Relaxed surfaces of HfInAuPd (F-43m)

Miller indices refer to the conventional cell with roughly a = 6.6 Å. A slab's termination, or an adsorbate's site, needn't be the most stable one. Unless it was free, the lattice is the bulk crystal's, which may come from another functional.

A (110) slab (7 Au, 7 Hf, 7 In and 7 Pd atoms), relaxed in r2SCAN:
28
Lattice="4.6943 0 0 0 6.6387 0 0 0 29.0829" pbc="T T F"
In 0 3.341 7.342
Au 2.347 1.563 7.457
Hf 0 0.028 7.606
Pd 2.347 5.074 7.675
Pd 0 1.655 9.807
Hf 2.347 3.3 9.771
Au 0 4.923 9.818
In 2.347 0.016 9.927
Hf 0 0.003 12.176
Au 2.347 1.688 12.222
In 0 3.322 12.188
Pd 2.347 4.969 12.199
Pd 0 1.641 14.541
Hf 2.347 3.324 14.541
Au 0 4.982 14.541
In 2.347 6.633 14.541
Hf 0 0.003 16.906
Au 2.347 1.688 16.861
In 0 3.322 16.894
Pd 2.347 4.969 16.884
In 2.347 0.016 19.155
Pd 0 1.655 19.276
Hf 2.347 3.3 19.312
Au 0 4.923 19.265
Pd 2.347 5.074 21.407
Hf 0 0.028 21.476
Au 2.347 1.563 21.626
In 0 3.341 21.74

A (111) slab (8 Au, 8 Hf, 8 In and 8 Pd atoms), relaxed in r2SCAN with the first 14 atoms held:
32
Lattice="4.6943 0 0 0 8.1307 0 0 0 30.3315" pbc="T T F"
Au 0 0 12.291
Au 2.347 4.065 12.291
Hf 0 2.71 13.249
Hf 2.347 6.776 13.249
Pd 2.347 1.355 14.208
Pd 0 5.42 14.208
In 0 0 15.166
In 2.347 4.065 15.166
Au 0 2.71 16.124
Au 2.347 6.776 16.124
Hf 2.347 1.355 17.082
Hf 0 5.42 17.082
Pd 0 0 18.04
Pd 2.347 4.065 18.04
In 0 2.68 7.722
Au 2.347 1.314 8.506
Au 0 5.386 8.613
Hf 0 0 9.394
Hf 2.347 4.026 9.367
Pd 2.347 6.757 9.835
Pd 0 2.705 10.598
In 2.347 1.274 11.331
In 0 5.476 11.358
In 0 2.829 18.968
In 2.347 6.703 18.984
Au 2.347 1.386 19.815
Au 0 5.432 20.535
Hf 2.347 4.042 20.93
Hf 0 0.045 20.978
Pd 0 2.642 21.683
Pd 2.347 6.869 21.651
In 2.347 1.357 22.698

A (331) slab (7 Au, 7 Hf, 7 In and 7 Pd atoms), relaxed in r2SCAN with the first 10 atoms held:
28
Lattice="4.6943 0 0 2.3471 10.231 0 0 0 25.2804" pbc="T T F"
Au 2.347 9.154 10.927
Hf 4.694 7.539 11.308
Pd 2.347 5.923 11.688
In 4.694 4.308 12.069
Au 2.347 2.692 12.45
Hf 4.694 1.077 12.831
Pd 4.694 9.692 13.211
In 2.347 8.077 13.592
Au 4.694 6.462 13.973
Hf 2.347 4.846 14.354
In 4.695 3.089 7.701
Au 2.348 1.515 7.987
Hf 2.348 10.224 8.34
Pd 4.694 8.737 8.761
In 2.348 7.043 8.893
Au 4.695 5.435 9.319
Hf 2.348 3.831 9.711
Pd 4.696 2.036 10.325
In 2.348 0.544 10.607
Pd 4.694 3.161 14.615
In 2.347 1.565 14.979
Hf 4.689 8.697 15.824
Pd 2.342 6.952 16.097
In 4.69 5.475 16.728
Au 2.342 9.667 16.968
Hf 4.691 2.293 17.071
Au 2.343 3.904 17.159
Pd 2.343 0.908 17.505

A (211) slab (8 Au, 8 Hf, 8 In and 8 Pd atoms), relaxed in r2SCAN with the first 16 atoms held:
32
Lattice="4.6943 0 0 0 11.4986 0 0 0 24.4859" pbc="T T F"
In 2.347 1.916 10.21
Au 2.347 4.791 10.21
Hf 2.347 7.666 10.21
Pd 2.347 10.54 10.21
Au 0 0.958 11.565
Hf 0 3.833 11.565
Pd 0 6.708 11.565
In 0 9.582 11.565
Hf 2.347 0 12.92
Pd 2.347 2.875 12.92
In 2.347 5.749 12.92
Au 2.347 8.624 12.92
In 0 1.916 14.276
Au 0 4.791 14.276
Hf 0 7.666 14.276
Pd 0 10.54 14.276
In 2.347 9.581 7.515
Au 2.347 0.924 7.644
Hf 2.347 3.76 7.72
Pd 2.347 6.752 7.769
Pd 0 2.622 8.445
In 0 5.584 8.538
Au 0 8.486 8.727
Hf 0 11.375 8.806
Pd 2.347 6.744 15.562
Hf 2.347 3.908 15.714
In 2.347 9.653 15.783
Au 2.347 1.18 16.196
Hf 0 11.444 16.71
Pd 0 2.901 16.766
Au 0 8.522 16.877
In 0 5.694 17.004
